Relaxed structures: I41/amd Sn(101) on Pm-3m VTc(100)

4 cells of Sn(101) on 9 of VTc(100), with [1-1-1] along [010]; the film is strained by +4.2% and +0.3% in the plane and −2.0% along its normal. The learned potential PET-MAD placed the film on the substrate, for up to three pairs of terminations. DFT then relaxed up to 6 Å on each side of the interface, with the rest of the substrate held and the rest of the film rigid, and the same atoms of each slab alone.

The interface (Sn40Tc36V36), relaxed in r2SCAN+rVV10:
112
Lattice="-9.0093 0 0 -3.0031 -9.0093 0 0 0 38.4" pbc="T T F"
V -12.008 -9.007 7.599
V -9.005 -9.007 7.599
V -6.002 -9.007 7.599
V -9.005 -6.004 7.599
V -6.002 -6.004 7.599
V -2.999 -6.004 7.599
V -9.005 -3.001 7.599
V -6.002 -3.001 7.599
V -2.999 -3.001 7.599
Tc -10.512 -7.506 8.873
Tc -7.508 -7.506 8.873
Tc -4.505 -7.506 8.873
Tc -7.508 -4.503 8.873
Tc -4.505 -4.503 8.873
Tc -1.502 -4.503 8.873
Tc -7.508 -1.5 8.873
Tc -4.505 -1.5 8.873
Tc -1.502 -1.5 8.873
V -9.01 -9.008 10.466
V -6.007 -9.008 10.466
V -3.003 -9.008 10.466
V -9.01 -6.005 10.466
V -6.007 -6.005 10.466
V -3.003 -6.005 10.466
V -9.01 -3.001 10.466
V -6.007 -3.001 10.466
V -3.003 -3.001 10.466
Tc -10.511 -7.508 11.905
Tc -7.508 -7.508 11.905
Tc -4.505 -7.508 11.905
Tc -7.508 -4.504 11.905
Tc -4.505 -4.504 11.905
Tc -1.501 -4.504 11.905
Tc -7.508 -1.501 11.905
Tc -4.505 -1.501 11.905
Tc -1.502 -1.501 11.905
V -9.01 -6.004 13.463
V -6.007 -6.004 13.456
V -3.001 -6.002 13.461
V -9.01 -3.006 13.46
V -6.008 -3.006 13.461
V -3.002 -3.005 13.456
V -9.007 -0.001 13.455
V -6.006 0.001 13.455
V -3.002 0 13.451
Tc -10.51 -7.509 14.889
Tc -7.51 -7.51 14.877
Tc -4.502 -7.505 14.875
Tc -7.505 -4.508 14.89
Tc -4.506 -4.505 14.892
Tc -1.504 -4.501 14.889
Tc -7.507 -1.502 14.89
Tc -4.505 -1.504 14.877
Tc -1.497 -1.5 14.876
V -2.997 -0.003 16.445
V -9.008 -6.012 16.473
V -6.001 -6.004 16.453
V -3.005 -6.014 16.468
V -9.003 -2.996 16.472
V -6.008 -2.995 16.474
V -3.011 -3.002 16.456
V -9.001 0 16.456
V -6.013 -0.008 16.457
Tc -7.494 -7.522 17.783
Tc -4.488 -7.51 17.799
Tc -7.492 -4.509 17.841
Tc -1.509 -4.497 17.832
Tc -4.525 -1.502 17.802
Tc -1.5 -1.489 17.786
Tc -10.516 -7.531 17.852
Tc -4.511 -4.502 17.851
Tc -7.504 -1.498 17.859
Sn -3.171 -9 19.712
Sn -5.992 -6.277 19.688
Sn -8.991 -6.02 19.681
Sn -3.001 -5.931 19.677
Sn -9.035 -3.027 19.699
Sn -3.005 -2.753 19.677
Sn -5.834 -0.003 19.703
Sn -6.003 -3.08 19.755
Sn -11.089 -6.465 22.44
Sn -7.032 -2.072 22.395
Sn -6.512 -6.313 22.53
Sn -8.892 -4.478 22.5
Sn -2.815 -1.883 22.461
Sn -8.016 -8.895 22.614
Sn -0.385 -0.174 22.724
Sn -4.185 -4.479 23.055
Sn -9.685 -7.63 24.927
Sn -5.18 -7.63 24.927
Sn -5.931 -3.125 24.927
Sn -1.426 -3.125 24.927
Sn -7.469 -5.661 25.622
Sn -2.964 -5.661 25.622
Sn -8.22 -1.157 25.622
Sn -3.715 -1.157 25.622
Sn -8.411 -8.726 27.781
Sn -3.907 -8.726 27.781
Sn -9.162 -4.221 27.781
Sn -4.658 -4.221 27.781
Sn -10.733 -6.737 28.299
Sn -6.228 -6.737 28.299
Sn -6.979 -2.232 28.299
Sn -2.475 -2.232 28.299
Sn -7.946 -5.264 30.405
Sn -3.441 -5.264 30.405
Sn -8.697 -0.759 30.405
Sn -4.192 -0.759 30.405
Sn -9.417 -7.863 30.814
Sn -4.912 -7.863 30.814
Sn -5.663 -3.358 30.814
Sn -1.158 -3.358 30.814

The strained slab of I41/amd Sn(101) alone (Sn40), relaxed in r2SCAN+rVV10:
40
Lattice="-9.0093 0 0 -3.0031 -9.0093 0 0 0 25.6" pbc="T T F"
Sn -7.67 -5.516 7.399
Sn -3.165 -5.516 7.399
Sn -8.42 -1.012 7.399
Sn -3.916 -1.012 7.399
Sn -9.14 -8.132 7.733
Sn -4.636 -8.132 7.733
Sn -9.891 -3.627 7.733
Sn -5.386 -3.627 7.733
Sn -10.781 -6.674 9.776
Sn -6.276 -6.674 9.776
Sn -7.027 -2.169 9.776
Sn -2.522 -2.169 9.776
Sn -8.658 -4.649 10.384
Sn -4.153 -4.649 10.384
Sn -4.904 -0.144 10.384
Sn -0.399 -0.144 10.384
Sn -9.625 -7.662 12.454
Sn -5.12 -7.662 12.454
Sn -5.871 -3.157 12.454
Sn -1.367 -3.157 12.454
Sn -7.409 -5.693 13.149
Sn -2.904 -5.693 13.149
Sn -8.16 -1.189 13.149
Sn -3.655 -1.189 13.149
Sn -8.352 -8.758 15.308
Sn -3.847 -8.758 15.308
Sn -9.102 -4.253 15.308
Sn -4.598 -4.253 15.308
Sn -10.673 -6.769 15.826
Sn -6.169 -6.769 15.826
Sn -6.92 -2.264 15.826
Sn -2.415 -2.264 15.826
Sn -7.886 -5.296 17.932
Sn -3.381 -5.296 17.932
Sn -8.637 -0.791 17.932
Sn -4.132 -0.791 17.932
Sn -9.357 -7.895 18.341
Sn -4.852 -7.895 18.341
Sn -10.108 -3.39 18.341
Sn -5.603 -3.39 18.341

The interface (Sn40Tc36V36), relaxed in r2SCAN+rVV10:
112
Lattice="-9.0093 0 0 -3.0031 -9.0093 0 0 0 38.4" pbc="T T F"
Tc -10.505 -7.5 7.572
Tc -7.502 -7.5 7.572
Tc -4.499 -7.5 7.572
Tc -10.505 -4.497 7.572
Tc -7.502 -4.497 7.572
Tc -4.499 -4.497 7.572
Tc -7.502 -1.494 7.572
Tc -4.499 -1.494 7.572
Tc -1.496 -1.494 7.572
V -9.011 -9.006 8.861
V -6.008 -9.006 8.861
V -3.005 -9.006 8.861
V -9.011 -6.003 8.861
V -6.008 -6.003 8.861
V -3.005 -6.003 8.861
V -9.011 -3 8.861
V -6.008 -3 8.861
V -3.005 -3 8.861
Tc -10.511 -7.505 10.46
Tc -7.507 -7.505 10.46
Tc -4.504 -7.505 10.46
Tc -7.507 -4.502 10.46
Tc -4.504 -4.502 10.46
Tc -1.501 -4.502 10.46
Tc -7.507 -1.499 10.46
Tc -4.504 -1.499 10.46
Tc -1.501 -1.499 10.46
V -9.012 -6.006 11.907
V -6.009 -6.006 11.907
V -3.006 -6.006 11.907
V -9.012 -3.003 11.907
V -6.009 -3.003 11.907
V -3.006 -3.003 11.907
V -6.009 0 11.907
V -3.006 0 11.907
V -0.002 0 11.907
Tc -4.506 -4.505 13.449
Tc -10.513 -7.51 13.463
Tc -7.512 -7.511 13.463
Tc -4.507 -7.509 13.46
Tc -7.511 -4.506 13.457
Tc -1.503 -4.505 13.456
Tc -7.512 -1.501 13.464
Tc -4.508 -1.502 13.46
Tc -1.502 -1.499 13.464
V -3.007 -9.008 14.895
V -9.013 -6.008 14.897
V -6.01 -6.011 14.883
V -3.003 -6.007 14.886
V -9.012 -3.006 14.891
V -6.01 -3.003 14.883
V -3.004 -3.001 14.881
V -6.01 -0.002 14.897
V -3.007 -0.001 14.898
Tc -4.516 -7.501 16.447
Tc -10.508 -4.505 16.439
Tc -7.514 -4.511 16.442
Tc -4.504 -4.506 16.425
Tc -4.502 -1.506 16.445
Tc -10.513 -7.508 16.459
Tc -7.516 -7.511 16.454
Tc -7.511 -1.505 16.458
Tc -1.506 -1.502 16.453
V -3.019 -8.995 17.812
V -6.036 -5.991 17.815
V -3.032 -5.955 17.818
V -5.961 -3.058 17.808
V -9.023 -3.026 17.837
V -2.994 -3.03 17.815
V -5.993 -0.013 17.832
V -6.027 -8.999 17.859
V -9.004 -6.006 17.863
Sn -10.547 -7.536 19.703
Sn -4.517 -7.282 19.686
Sn -7.36 -4.508 19.735
Sn -1.64 -4.495 19.745
Sn -4.494 -1.759 19.707
Sn -7.497 -1.521 19.665
Sn -1.501 -1.441 19.683
Sn -7.523 -7.578 19.79
Sn -8.566 -6.581 22.44
Sn -10.417 -8.985 22.504
Sn -4.338 -6.406 22.468
Sn -9.607 -1.954 22.47
Sn -6.529 -4.411 22.642
Sn -5.044 -1.817 22.552
Sn -1.917 -4.687 22.748
Sn -5.718 -8.997 23.074
Sn -7.447 -7.632 24.955
Sn -2.942 -7.632 24.955
Sn -8.198 -3.127 24.955
Sn -3.693 -3.127 24.955
Sn -9.736 -5.663 25.651
Sn -5.231 -5.663 25.651
Sn -5.982 -1.159 25.651
Sn -1.477 -1.159 25.651
Sn -10.678 -8.728 27.81
Sn -6.174 -8.728 27.81
Sn -6.924 -4.223 27.81
Sn -2.42 -4.223 27.81
Sn -8.495 -6.738 28.328
Sn -3.991 -6.738 28.328
Sn -9.246 -2.234 28.328
Sn -4.741 -2.234 28.328
Sn -10.213 -5.266 30.433
Sn -5.708 -5.266 30.433
Sn -6.459 -0.761 30.433
Sn -1.954 -0.761 30.433
Sn -7.179 -7.865 30.842
Sn -2.674 -7.865 30.842
Sn -7.93 -3.36 30.842
Sn -3.425 -3.36 30.842
